Relaxed point defects in Y3Si6N11 (P4bm)

Each is one defect in a periodic cell, named by the atoms that it adds and removes. Nearby atoms may have rearranged, and its site needn't be the most stable one. Unless it was free, the lattice is the bulk crystal's, which may come from another functional.

Y in place of one N atom (N43Si24Y13, charge +6), loosely relaxed in r2SCAN:
80
Lattice="0 0 9.7004 9.8998 0 0 0 9.8998 0" pbc="T T T"
Si 3.839 1.142 0.173
Si 8.763 3.766 0.216
Si 1.207 6.167 0.187
Si 6.16 8.703 0.25
N 4.999 9.89 0.431
N 9.893 5.001 0.562
N 2.288 0.629 0.793
N 4.155 2.72 0.815
N 2.766 5.761 0.821
N 0.796 7.71 0.842
N 7.184 3.91 0.909
N 5.735 7.142 0.874
N 7.732 9.106 0.88
N 9.488 2.324 1.031
Si 2.466 0.418 2.434
Si 8.636 2.024 2.44
Si 4.074 2.895 2.544
Si 2.975 5.781 2.534
Si 6.901 4.137 2.593
Si 5.75 6.999 2.591
Si 0.757 7.83 2.556
Si 7.847 9.021 2.59
Y 0.57 4.353 2.754
N 2.912 4.109 3.026
N 8.12 0.711 3.239
N 5.632 3.172 3.228
N 6.758 5.712 3.162
N 4.182 6.724 3.237
N 9.12 8.061 3.214
N 1.74 9.094 3.241
N 3.396 1.472 3.302
N 1.477 6.403 3.291
N 8.37 3.419 3.38
N 6.465 8.364 3.396
Y 4.932 4.943 4.779
Y 8.014 6.75 4.841
Y 9.874 9.779 4.86
Si 3.691 1.19 5.009
Y 6.604 1.779 4.968
N 0.075 4.848 5.021
Si 1.197 6.139 5.036
Y 3.243 8.081 4.992
Si 8.706 3.711 5.107
Si 6.11 8.741 5.065
N 4.898 0.009 5.167
N 2.177 0.777 5.703
N 9.204 2.206 5.728
N 4.186 2.702 5.692
N 7.205 4.192 5.736
N 2.71 5.695 5.719
N 5.692 7.187 5.73
N 0.746 7.639 5.698
N 7.649 9.177 5.731
Y 1.753 3.273 5.953
Si 2.128 0.693 7.423
Si 4.253 2.824 7.407
Si 2.897 5.73 7.437
Si 0.772 7.782 7.419
Si 7.825 9.125 7.449
Si 9.155 2.036 7.455
Si 7.082 4.197 7.456
Si 5.76 7.015 7.451
N 0.893 1.837 7.943
N 3.096 4.071 7.87
N 5.791 3.175 7.988
N 4.184 6.671 8.025
N 9.119 8.123 8.003
N 1.825 9.034 7.983
N 8.165 0.791 8.064
N 6.79 5.751 8.054
N 3.522 1.443 8.189
N 8.5 3.466 8.24
N 1.447 6.357 8.186
N 6.449 8.412 8.248
Y 6.655 1.755 9.522
Y 1.931 3.092 9.574
Y 5.003 4.957 9.578
Y 8.136 6.824 9.623
Y 3.239 8.08 9.601
Y 0.05 9.819 9.573

Y in place of one N atom (N43Si24Y13, charge -2), loosely relaxed in r2SCAN:
80
Lattice="0 0 9.7004 9.8998 0 0 0 9.8998 0" pbc="T T T"
Y 6.733 1.787 0.064
Si 8.724 3.774 0.224
Si 3.77 1.16 0.289
Si 1.19 6.14 0.255
Si 6.112 8.722 0.289
N 0.007 4.957 0.442
N 2.015 1.012 0.889
N 9.128 2.227 0.88
N 3.956 2.939 0.851
N 7.177 4.18 0.879
N 2.758 5.771 0.887
N 5.957 6.966 0.888
N 0.822 7.709 0.887
N 7.89 8.903 0.852
Y 4.722 9.672 2.382
Si 1.948 0.932 2.591
Si 9.148 2.063 2.583
Si 4.07 3.03 2.553
Si 7.014 4.198 2.583
Si 2.938 5.791 2.603
Si 5.881 6.898 2.591
Si 0.841 7.888 2.603
Si 7.98 9.02 2.554
N 8.362 0.66 3.15
N 5.61 3.412 3.149
N 4.268 6.761 3.184
N 1.81 9.218 3.184
N 3.425 1.576 3.347
N 0.787 1.958 3.281
N 3.068 4.233 3.269
N 6.908 5.737 3.28
N 9.183 8.017 3.269
N 6.526 8.374 3.348
N 8.295 3.344 3.389
N 1.6 6.551 3.405
Y 6.691 1.742 4.416
Y 9.894 0.03 4.794
Y 4.98 4.944 4.793
Y 1.792 3.196 4.935
Y 8.146 6.742 4.934
Y 3.111 8.061 4.912
Si 1.162 6.113 5.031
N 4.835 9.786 5.017
Si 3.743 1.182 5.054
Si 8.673 3.724 5.066
N 9.875 4.926 5.121
Si 6.131 8.694 5.054
N 2.221 0.775 5.726
N 9.149 2.217 5.737
N 4.22 2.683 5.728
N 7.166 4.2 5.736
N 2.693 5.702 5.724
N 5.724 7.172 5.726
N 0.752 7.643 5.724
N 7.632 9.172 5.728
Si 2.064 0.785 7.449
Si 2.856 5.694 7.438
Si 5.736 7.013 7.449
Si 0.745 7.806 7.439
Si 9.109 2.067 7.451
Si 4.185 2.844 7.458
Si 7.017 4.16 7.451
Si 7.794 9.135 7.458
N 0.798 1.804 8.011
N 3.121 4.111 7.972
N 6.754 5.748 8.011
N 4.149 6.697 7.985
N 9.061 8.072 7.972
N 1.75 9.098 7.986
N 8.127 0.786 8.069
N 5.735 3.178 8.068
N 3.489 1.435 8.221
N 8.44 3.49 8.22
N 1.46 6.41 8.228
N 6.386 8.438 8.221
Y 9.887 0.002 9.59
Y 4.953 4.937 9.59
Y 3.134 8.08 9.571
Y 1.778 3.17 9.672
Y 8.118 6.727 9.672

Y in place of one N atom (N43Si24Y13, charge -4), loosely relaxed in r2SCAN:
80
Lattice="0 0 9.7004 9.8998 0 0 0 9.8998 0" pbc="T T T"
Y 1.835 3.197 0.021
Y 8.146 6.784 0.023
Y 3.142 8.094 0.013
Y 6.744 1.796 0.086
Si 3.752 1.162 0.212
Si 8.726 3.777 0.221
Si 6.112 8.703 0.214
Si 1.225 6.175 0.258
N 0.019 4.967 0.358
N 4.922 9.873 0.368
N 2.849 5.74 0.736
N 0.789 7.799 0.736
N 2.213 0.778 0.891
N 9.12 2.239 0.913
N 4.227 2.685 0.855
N 7.189 4.176 0.911
N 5.73 7.163 0.893
N 7.634 9.184 0.858
Si 2.778 5.687 2.543
Si 0.738 7.725 2.543
Si 2.043 0.688 2.613
Si 9.052 2.018 2.632
Si 4.296 2.837 2.563
Si 6.968 4.101 2.629
Si 5.639 6.992 2.614
Si 7.788 9.245 2.566
Y 0.141 5.09 2.861
N 7.855 0.922 3.143
N 5.877 2.892 3.129
N 3.69 4.303 3.117
N 9.253 8.633 3.116
N 0.687 1.586 3.22
N 6.534 5.634 3.222
N 4.029 6.877 3.167
N 1.926 8.979 3.167
N 3.388 1.558 3.37
N 8.417 3.468 3.44
N 6.508 8.337 3.372
Y 1.924 3.379 4.337
Y 8.328 6.872 4.338
Y 0.04 0.026 4.826
Y 4.976 4.994 4.83
Y 6.7 1.75 4.941
Y 3.166 8.117 4.893
Si 3.74 1.197 5.063
Si 1.171 6.122 5.062
Si 6.147 8.691 5.064
Si 8.683 3.734 5.199
N 4.948 9.898 5.152
N 9.854 4.906 5.37
N 2.253 0.707 5.744
N 4.237 2.705 5.734
N 5.656 7.204 5.745
N 7.654 9.188 5.736
N 9.012 2.145 5.78
N 7.094 4.061 5.78
N 2.77 5.779 5.767
N 0.827 7.72 5.767
Si 2.053 0.791 7.445
Si 5.74 7.004 7.446
Si 9.079 2.028 7.485
Si 4.17 2.884 7.451
Si 6.977 4.129 7.485
Si 2.906 5.76 7.472
Si 0.809 7.856 7.472
Si 7.833 9.121 7.452
N 3.211 4.181 8.037
N 9.13 8.162 8.038
N 8.049 0.788 8.096
N 0.756 1.759 8.056
N 5.736 3.1 8.095
N 6.709 5.707 8.056
N 4.173 6.78 8.062
N 1.829 9.123 8.061
N 3.43 1.51 8.235
N 1.502 6.453 8.234
N 6.46 8.381 8.237
N 8.391 3.442 8.255
Y 4.946 4.975 9.62
Y 0.024 9.896 9.62

Y in place of one N atom (N43Si24Y13, charge +3, atomic moments summing to 0.7 μB), loosely relaxed in r2SCAN:
80
Lattice="0 0 9.7004 9.8998 0 0 0 9.8998 0" pbc="T T T"
Si 3.795 1.143 0.242
Si 8.729 3.734 0.206
Si 1.194 6.129 0.201
Si 6.139 8.699 0.25
N 4.965 9.874 0.447
N 0.026 4.918 0.545
N 2.202 0.711 0.801
N 4.169 2.727 0.838
N 0.787 7.682 0.848
N 9.174 2.178 0.853
N 7.17 4.103 0.853
N 2.746 5.748 0.867
N 5.773 7.123 0.876
N 7.707 9.097 0.88
Si 1.967 0.853 2.509
Si 9.141 1.883 2.556
Si 4.114 2.91 2.565
Si 6.981 4.091 2.57
Si 3.035 5.861 2.561
Si 5.774 7 2.592
Si 0.76 7.855 2.564
Si 7.864 9.025 2.596
Y 0.788 4.239 2.685
N 8.158 0.69 3.23
N 5.731 3.061 3.175
N 3.203 4.268 3.161
N 6.691 5.657 3.186
N 4.185 6.904 3.19
N 9.092 7.973 3.182
N 1.649 9.204 3.187
N 3.31 1.561 3.32
N 8.472 3.401 3.313
N 1.528 6.446 3.327
N 6.504 8.338 3.411
Y 4.919 4.931 4.749
Y 6.706 1.735 4.826
Y 8.003 6.735 4.824
Y 3.154 8.19 4.838
Y 9.852 9.805 4.824
Si 3.707 1.217 4.975
Si 8.742 3.703 5.043
N 4.913 0.026 5.097
N 0.164 4.789 5.057
Si 1.223 6.13 5.052
Si 6.091 8.723 5.063
N 2.22 0.723 5.711
N 9.155 2.181 5.715
N 4.186 2.703 5.722
N 7.236 4.191 5.696
N 2.744 5.745 5.742
N 5.671 7.182 5.738
N 0.719 7.624 5.71
N 7.634 9.146 5.739
Y 1.765 3.235 5.974
Si 2.133 0.67 7.431
Si 9.115 2.027 7.439
Si 4.265 2.806 7.439
Si 7.071 4.172 7.423
Si 0.757 7.77 7.433
Si 2.909 5.74 7.456
Si 5.723 7.011 7.455
Si 7.809 9.111 7.454
N 0.865 1.805 7.879
N 3.118 4.078 7.886
N 5.809 3.141 8.023
N 6.757 5.735 8.01
N 9.097 8.099 8.016
N 1.805 9.022 8.012
N 8.128 0.781 8.06
N 4.167 6.696 8.091
N 3.504 1.432 8.221
N 8.498 3.484 8.199
N 1.439 6.345 8.199
N 6.435 8.396 8.253
Y 1.86 3.036 9.581
Y 4.999 4.925 9.588
Y 8.079 6.762 9.637
Y 0.003 9.831 9.562
Y 6.737 1.757 9.698
Y 3.18 8.109 9.698

Y in place of one N atom (N43Si24Y13, charge +1, atomic moments summing to 0.7 μB), loosely relaxed in r2SCAN:
80
Lattice="0 0 9.7004 9.8998 0 0 0 9.8998 0" pbc="T T T"
Si 8.739 3.761 0.246
Si 6.012 8.534 0.237
Si 3.901 1.375 0.278
Si 1.185 6.151 0.256
N 0.012 4.954 0.413
N 2.342 0.735 0.905
N 9.165 2.197 0.877
N 3.899 3.023 0.897
N 7.184 4.118 0.893
N 2.747 5.792 0.883
N 6.05 6.885 0.905
N 0.76 7.724 0.866
N 7.573 9.201 0.852
Y 4.491 9.48 2.39
Si 1.999 0.879 2.592
Si 9.105 2.062 2.592
Si 4.094 3.031 2.596
Si 7.016 4.125 2.601
Si 2.936 5.835 2.599
Si 5.874 6.873 2.604
Si 0.84 7.9 2.587
Si 7.873 9.119 2.551
N 5.7 3.156 3.146
N 8.126 0.776 3.184
N 0.776 1.868 3.206
N 4.235 6.871 3.15
N 9.151 8.144 3.175
N 1.875 9.176 3.214
N 3.174 4.288 3.299
N 6.807 5.659 3.316
N 6.481 8.376 3.333
N 3.434 1.576 3.354
N 8.362 3.394 3.408
N 1.554 6.535 3.392
Y 9.897 0.037 4.762
Y 6.754 1.828 4.769
Y 4.986 4.943 4.789
Y 1.799 3.204 4.891
Y 8.166 6.78 4.858
Si 1.161 6.129 5.036
Y 3.106 8.055 5.012
Si 6.122 8.689 5.046
N 4.851 9.807 4.989
Si 3.755 1.199 5.058
Si 8.717 3.756 5.076
N 9.88 4.959 5.181
N 2.223 0.835 5.735
N 9.196 2.228 5.731
N 4.27 2.691 5.725
N 7.161 4.087 5.749
N 2.698 5.735 5.728
N 5.719 7.158 5.704
N 0.699 7.66 5.707
N 7.629 9.163 5.719
Si 9.154 2.076 7.446
Si 4.195 2.855 7.448
Si 2.858 5.701 7.443
Si 5.742 6.992 7.42
Si 0.722 7.81 7.422
Si 7.793 9.114 7.447
Si 2.079 0.814 7.458
Si 7.024 4.138 7.465
N 1.721 9.122 7.93
N 8.15 0.782 8.005
N 3.118 4.109 7.969
N 6.78 5.739 7.988
N 4.166 6.692 7.988
N 9.058 8.09 8.018
N 0.817 1.806 8.068
N 5.74 3.157 8.088
N 3.525 1.443 8.236
N 1.478 6.448 8.236
N 6.373 8.422 8.203
N 8.422 3.442 8.252
Y 3.053 8.123 9.49
Y 6.859 1.739 9.642
Y 4.958 4.946 9.586
Y 8.146 6.692 9.645
Y 9.894 9.894 9.557
Y 1.774 3.207 9.669

Y in place of one N atom (N43Si24Y13, charge +5, atomic moments summing to 0.5 μB), loosely relaxed in r2SCAN:
80
Lattice="0 0 9.7004 9.8998 0 0 0 9.8998 0" pbc="T T T"
Si 3.832 1.152 0.186
Si 8.741 3.771 0.213
Si 1.201 6.162 0.19
Si 6.149 8.704 0.246
N 4.99 9.894 0.431
N 9.895 4.994 0.558
N 2.256 0.683 0.802
N 4.153 2.731 0.817
N 2.76 5.758 0.829
N 0.811 7.712 0.844
N 7.168 4.03 0.871
N 5.734 7.141 0.877
N 7.72 9.093 0.876
N 9.394 2.305 0.956
Si 2.35 0.517 2.464
Si 4.08 2.898 2.545
Si 2.981 5.784 2.539
Si 8.968 1.953 2.572
Si 6.937 4.126 2.573
Si 5.761 6.989 2.594
Si 0.765 7.832 2.557
Si 7.844 9.029 2.588
Y 0.582 4.347 2.751
N 2.941 4.123 3.05
N 8.088 0.713 3.218
N 5.648 3.171 3.198
N 6.763 5.7 3.171
N 4.19 6.728 3.231
N 9.12 8.055 3.2
N 1.753 9.092 3.232
N 3.414 1.474 3.304
N 1.489 6.41 3.305
N 8.383 3.407 3.365
N 6.475 8.351 3.402
Y 4.942 4.932 4.766
Y 8.018 6.757 4.837
Y 9.872 9.802 4.831
Y 6.645 1.771 4.878
Si 3.708 1.192 5.009
N 0.08 4.845 5.031
Si 1.199 6.14 5.046
Y 3.24 8.089 4.956
Si 8.698 3.714 5.09
Si 6.111 8.737 5.068
N 4.904 0.005 5.159
N 2.192 0.769 5.701
N 9.171 2.202 5.729
N 4.194 2.701 5.7
N 7.194 4.186 5.726
N 2.715 5.701 5.722
N 5.681 7.186 5.729
N 0.744 7.641 5.703
N 7.65 9.167 5.737
Y 1.759 3.257 5.934
Si 2.123 0.687 7.42
Si 4.261 2.814 7.419
Si 7.065 4.181 7.45
Si 2.895 5.727 7.44
Si 5.743 7.012 7.449
Si 0.763 7.782 7.425
Si 9.13 2.037 7.454
Si 7.82 9.123 7.456
N 0.879 1.829 7.913
N 3.097 4.067 7.868
N 5.796 3.149 8.022
N 6.766 5.742 8.033
N 4.17 6.681 8.036
N 9.109 8.112 8.014
N 1.814 9.035 7.997
N 8.151 0.789 8.08
N 3.505 1.44 8.198
N 8.497 3.481 8.225
N 1.442 6.355 8.188
N 6.441 8.402 8.247
Y 6.712 1.763 9.64
Y 1.894 3.069 9.554
Y 5.004 4.947 9.579
Y 8.101 6.79 9.623
Y 3.227 8.082 9.624
Y 0.029 9.822 9.57

Y in place of one N atom (N43Si24Y13, charge -1, atomic moments summing to 0.6 μB), loosely relaxed in r2SCAN:
80
Lattice="0 0 9.7004 9.8998 0 0 0 9.8998 0" pbc="T T T"
Y 6.735 1.787 0.058
Si 8.719 3.77 0.236
Si 1.184 6.134 0.249
Si 3.748 1.148 0.305
Si 6.098 8.7 0.304
N 0.004 4.954 0.445
N 3.988 2.921 0.849
N 7.871 8.937 0.85
N 1.995 1.049 0.886
N 9.107 2.217 0.893
N 7.167 4.159 0.893
N 2.755 5.76 0.874
N 5.994 6.947 0.885
N 0.811 7.705 0.874
Y 4.676 9.627 2.407
Si 1.941 0.931 2.582
Si 9.114 2.063 2.599
Si 4.096 3.011 2.551
Si 7.013 4.165 2.599
Si 2.943 5.803 2.589
Si 5.88 6.892 2.582
Si 0.853 7.893 2.588
Si 7.961 9.046 2.552
N 8.214 0.715 3.16
N 5.665 3.267 3.159
N 4.252 6.813 3.151
N 1.865 9.202 3.15
N 3.414 1.578 3.342
N 0.751 1.898 3.305
N 3.132 4.247 3.263
N 6.85 5.702 3.304
N 9.198 8.083 3.263
N 6.528 8.364 3.342
N 8.328 3.378 3.405
N 1.589 6.539 3.391
Y 6.742 1.794 4.653
Y 9.893 0.036 4.775
Y 4.986 4.943 4.774
Y 1.815 3.202 4.912
Y 8.152 6.766 4.911
Y 3.114 8.063 4.927
Si 3.746 1.183 5.046
Si 1.171 6.121 5.027
Si 6.133 8.697 5.047
N 4.846 9.796 5.004
Si 8.695 3.745 5.071
N 9.887 4.938 5.15
N 2.221 0.785 5.721
N 9.109 2.21 5.738
N 4.249 2.673 5.728
N 7.159 4.159 5.738
N 2.703 5.703 5.712
N 5.735 7.172 5.721
N 0.753 7.653 5.712
N 7.623 9.199 5.728
Si 2.068 0.79 7.447
Si 2.858 5.689 7.429
Si 5.74 7.017 7.447
Si 0.74 7.808 7.43
Si 9.106 2.074 7.458
Si 4.195 2.832 7.462
Si 7.024 4.156 7.457
Si 7.782 9.145 7.462
N 0.798 1.808 8
N 3.135 4.106 7.958
N 6.759 5.747 8
N 4.153 6.692 7.974
N 9.056 8.085 7.959
N 1.745 9.102 7.975
N 8.113 0.798 8.07
N 5.748 3.163 8.069
N 3.497 1.423 8.228
N 8.446 3.496 8.226
N 1.459 6.408 8.219
N 6.374 8.446 8.229
Y 3.119 8.065 9.526
Y 9.884 0.014 9.582
Y 4.964 4.933 9.583
Y 1.786 3.187 9.656
Y 8.135 6.735 9.657

Y in place of one N atom (N43Si24Y13, charge -3, atomic moments summing to 0.6 μB), loosely relaxed in r2SCAN:
80
Lattice="0 0 9.7004 9.8998 0 0 0 9.8998 0" pbc="T T T"
Y 3.143 8.095 0.01
Y 6.742 1.794 0.074
Si 3.754 1.161 0.214
Si 8.723 3.773 0.214
Si 1.222 6.173 0.245
Si 6.11 8.706 0.216
N 0.016 4.966 0.368
N 4.922 9.873 0.372
N 2.836 5.732 0.75
N 0.781 7.787 0.751
N 2.214 0.775 0.892
N 9.123 2.239 0.907
N 4.227 2.686 0.857
N 7.189 4.178 0.906
N 5.726 7.165 0.894
N 7.634 9.183 0.86
Si 2.052 0.699 2.614
Si 9.062 2.025 2.625
Si 4.292 2.836 2.566
Si 6.975 4.11 2.624
Si 2.785 5.71 2.56
Si 5.649 7.001 2.615
Si 0.763 7.735 2.561
Si 7.787 9.241 2.569
Y 0.158 5.078 2.838
N 5.869 2.923 3.141
N 3.628 4.279 3.117
N 9.227 8.569 3.118
N 7.886 0.914 3.153
N 0.708 1.621 3.214
N 6.571 5.655 3.215
N 4.043 6.867 3.182
N 1.917 8.995 3.183
N 3.398 1.554 3.379
N 8.421 3.471 3.427
N 6.503 8.347 3.381
Y 1.961 3.366 4.445
Y 8.314 6.912 4.454
Y 0.041 0.035 4.802
Y 4.986 4.995 4.806
Y 6.703 1.753 4.934
Y 3.168 8.119 4.905
Si 1.178 6.129 5.038
Si 3.746 1.192 5.069
Si 6.14 8.697 5.07
N 4.95 0.001 5.17
Si 8.68 3.73 5.184
N 9.855 4.906 5.317
N 2.247 0.716 5.742
N 4.221 2.714 5.733
N 5.664 7.198 5.743
N 7.661 9.174 5.734
N 9.019 2.148 5.773
N 7.097 4.068 5.772
N 2.763 5.758 5.76
N 0.807 7.714 5.761
Si 2.053 0.786 7.445
Si 5.734 7.005 7.446
Si 9.08 2.03 7.479
Si 4.169 2.882 7.452
Si 6.978 4.131 7.478
Si 2.9 5.753 7.468
Si 0.802 7.852 7.468
Si 7.83 9.121 7.453
N 0.76 1.762 8.049
N 3.199 4.174 8.035
N 6.711 5.711 8.048
N 9.123 8.151 8.035
N 8.054 0.788 8.091
N 5.736 3.105 8.09
N 4.166 6.775 8.057
N 1.824 9.117 8.057
N 3.43 1.508 8.236
N 8.396 3.447 8.246
N 1.495 6.446 8.227
N 6.456 8.381 8.238
Y 4.941 4.97 9.617
Y 0.018 9.891 9.617
Y 1.831 3.178 9.691
Y 8.126 6.784 9.688

Y in place of one Si atom (N44Si23Y13, charge -1), loosely relaxed in r2SCAN:
80
Lattice="0 0 9.7004 9.8998 0 0 0 9.8998 0" pbc="T T T"
Y 8.09 6.748 0.033
Si 3.76 1.122 0.053
Si 8.764 3.789 0.19
Si 1.215 6.11 0.249
Si 6.123 8.728 0.219
N 5.064 0.113 0.291
N 0.116 4.868 0.31
N 2.252 0.414 0.44
N 7.291 4.385 0.841
N 9.13 2.24 0.881
N 3.91 2.634 0.923
N 2.773 5.76 0.909
N 5.641 7.225 0.915
N 0.714 7.627 0.917
N 7.677 9.095 0.887
Si 7.104 4.393 2.542
Y 2.364 0.753 2.575
Si 9.121 2.147 2.617
Si 4.228 2.944 2.596
Si 2.855 5.702 2.637
Si 5.67 7.118 2.647
Si 7.789 9.13 2.607
Si 0.703 7.714 2.665
N 5.774 3.456 2.973
N 8.096 0.83 3.121
N 3.153 4.123 3.243
N 6.81 5.926 3.188
N 9.021 8.088 3.203
N 0.724 1.968 3.332
N 4.115 6.737 3.267
N 8.344 3.521 3.392
N 1.36 6.239 3.359
N 6.336 8.553 3.412
N 1.695 8.86 3.423
N 4.19 1.494 3.529
Y 6.59 1.932 4.486
Y 9.841 0.031 4.693
Y 4.969 5.02 4.733
Y 1.798 3.193 4.914
Y 8.118 6.778 4.919
Y 3.087 8.118 5.03
Si 8.67 3.72 5.109
Si 1.125 6.036 5.077
Si 3.916 1.219 5.19
Si 6.109 8.736 5.154
N 0.028 4.798 5.357
N 2.256 0.915 5.618
N 4.863 9.774 5.559
N 8.946 2.138 5.723
N 7.12 4.192 5.741
N 2.706 5.744 5.743
N 5.777 7.127 5.738
N 0.586 7.533 5.713
N 4.298 2.818 5.77
N 7.701 9.058 5.762
Si 2.062 0.789 7.333
Si 9.045 2.006 7.417
Si 5.772 6.98 7.448
Si 0.745 7.78 7.396
Si 4.201 2.94 7.463
Si 7.003 4.154 7.472
Si 2.886 5.738 7.452
Si 7.835 9.083 7.47
N 1.861 9.04 7.724
N 0.751 1.731 7.943
N 3.135 4.169 8.044
N 4.197 6.697 8.02
N 8.084 0.746 8.096
N 3.454 1.526 8.106
N 6.785 5.734 8.061
N 9.129 8.109 8.085
N 5.727 3.199 8.162
N 8.389 3.405 8.23
N 1.536 6.482 8.264
N 6.471 8.348 8.259
Y 3.081 8.133 9.542
Y 1.767 3.099 9.556
Y 4.931 5.003 9.633
Y 0 9.845 9.573
Y 6.817 1.779 9.69

Y in place of one Si atom (N44Si23Y13, charge -2, atomic moments summing to 0.6 μB), relaxed in r2SCAN:
80
Lattice="0 0 9.7004 9.8998 0 0 0 9.8998 0" pbc="T T T"
Si 3.786 1.126 0.047
Y 8.105 6.762 0.033
Si 8.762 3.796 0.197
Si 6.131 8.731 0.221
N 5.113 0.145 0.278
N 0.113 4.878 0.299
Si 1.224 6.109 0.253
N 2.314 0.376 0.412
N 7.287 4.396 0.845
N 9.127 2.258 0.891
N 3.896 2.65 0.907
N 2.778 5.737 0.907
N 5.632 7.232 0.917
N 0.735 7.619 0.922
N 7.681 9.082 0.892
Y 2.233 0.754 2.535
Si 7.084 4.378 2.546
Si 9.13 2.117 2.622
Si 4.193 2.93 2.59
Si 2.846 5.708 2.64
Si 5.666 7.119 2.65
Si 7.813 9.13 2.605
Si 0.715 7.759 2.666
N 5.748 3.435 2.958
N 8.056 0.837 3.143
N 3.148 4.131 3.245
N 6.786 5.909 3.195
N 9.017 8.062 3.221
N 1.348 6.246 3.344
N 4.111 6.738 3.268
N 0.705 2.037 3.407
N 8.317 3.501 3.389
N 6.347 8.545 3.41
N 4.102 1.474 3.49
N 1.727 8.856 3.479
Y 6.567 1.937 4.504
Y 9.83 0.03 4.696
Y 4.96 5.018 4.723
Y 1.806 3.2 4.94
Y 8.121 6.767 4.925
Si 8.671 3.712 5.094
Si 1.12 6.045 5.059
Y 3.078 8.137 5.063
Si 6.117 8.741 5.146
Si 3.898 1.219 5.155
N 0.013 4.812 5.345
N 4.883 9.802 5.534
N 2.257 0.914 5.632
N 8.936 2.138 5.736
N 7.122 4.19 5.739
N 2.697 5.741 5.739
N 5.773 7.135 5.74
N 0.579 7.527 5.719
N 4.306 2.81 5.753
N 7.706 9.049 5.77
Si 2.07 0.782 7.345
Si 9.052 1.999 7.426
Si 4.216 2.935 7.446
Si 2.892 5.74 7.444
Si 5.782 6.976 7.449
Si 0.748 7.781 7.398
Si 7.01 4.151 7.469
Si 7.852 9.077 7.48
N 1.899 9.019 7.685
N 0.767 1.745 7.94
N 3.147 4.168 8.024
N 4.205 6.691 8.014
N 8.083 0.744 8.094
N 3.471 1.53 8.098
N 6.793 5.731 8.06
N 9.132 8.087 8.089
N 5.734 3.2 8.159
N 8.394 3.405 8.234
N 1.548 6.481 8.266
N 6.478 8.342 8.261
Y 1.779 3.11 9.528
Y 3.073 8.142 9.534
Y 4.938 5 9.631
Y 6.85 1.769 9.688
Y 0.012 9.855 9.653

Si in place of one N atom (N43Si25Y12, charge +1), loosely relaxed in r2SCAN:
80
Lattice="0 0 9.7004 9.8998 0 0 0 9.8998 0" pbc="T T T"
Y 1.808 3.122 0.084
Si 3.829 1.139 0.158
Si 8.694 3.798 0.165
Si 1.161 6.124 0.209
Si 6.158 8.718 0.228
N 5.081 0.07 0.35
N 9.893 4.941 0.358
N 2.327 0.599 0.815
N 9.066 2.232 0.789
N 4.188 2.706 0.798
N 7.15 4.23 0.84
N 2.721 5.721 0.838
N 5.641 7.199 0.882
N 0.773 7.672 0.886
N 7.729 9.051 0.89
Si 9.134 2.266 2.507
Si 4.153 2.808 2.514
Si 2.309 0.693 2.551
Si 6.955 4.284 2.553
Si 2.797 5.62 2.557
Si 5.702 7.035 2.603
Si 0.777 7.817 2.605
Si 7.89 9.121 2.605
N 2.799 3.887 2.914
N 8.346 0.824 3.139
N 5.613 3.371 3.142
N 6.806 5.847 3.167
N 4.143 6.528 3.194
N 9.127 8.106 3.242
N 1.799 9.098 3.203
N 3.807 1.284 3.28
Si 1.376 2.697 3.307
N 8.236 3.479 3.386
N 1.461 6.397 3.369
N 6.418 8.48 3.379
Y 6.717 1.841 4.636
Y 4.939 4.938 4.802
Y 8.075 6.78 4.845
Y 3.166 8.077 4.848
Y 0.046 9.879 4.79
Si 8.672 3.785 5.047
Si 3.757 1.188 5.053
Si 1.144 6.109 5.055
Si 6.115 8.754 5.098
N 9.799 5.005 5.353
N 4.921 9.885 5.355
N 2.23 0.702 5.735
N 9.104 2.241 5.735
N 4.127 2.746 5.713
N 7.093 4.128 5.696
N 2.676 5.655 5.737
N 5.709 7.17 5.711
N 0.824 7.687 5.715
N 7.697 9.12 5.723
Y 1.564 3.276 6.006
Si 2.09 0.719 7.443
Si 4.178 2.847 7.433
Si 6.989 4.162 7.413
Si 5.736 7.009 7.431
Si 0.775 7.814 7.435
Si 7.838 9.087 7.443
Si 9.071 2.038 7.451
Si 2.874 5.731 7.454
N 0.831 1.87 7.943
N 5.713 3.185 8.037
N 3.056 4.095 7.975
N 6.741 5.734 8.007
N 4.161 6.705 8.017
N 9.1 8.059 8.019
N 8.143 0.746 8.062
N 1.742 9.094 8.065
N 3.478 1.446 8.188
N 8.374 3.451 8.191
N 1.493 6.442 8.226
N 6.459 8.374 8.238
Y 6.743 1.814 9.623
Y 4.948 4.953 9.587
Y 9.89 9.843 9.616
Y 8.074 6.737 9.661
Y 3.145 8.084 9.673
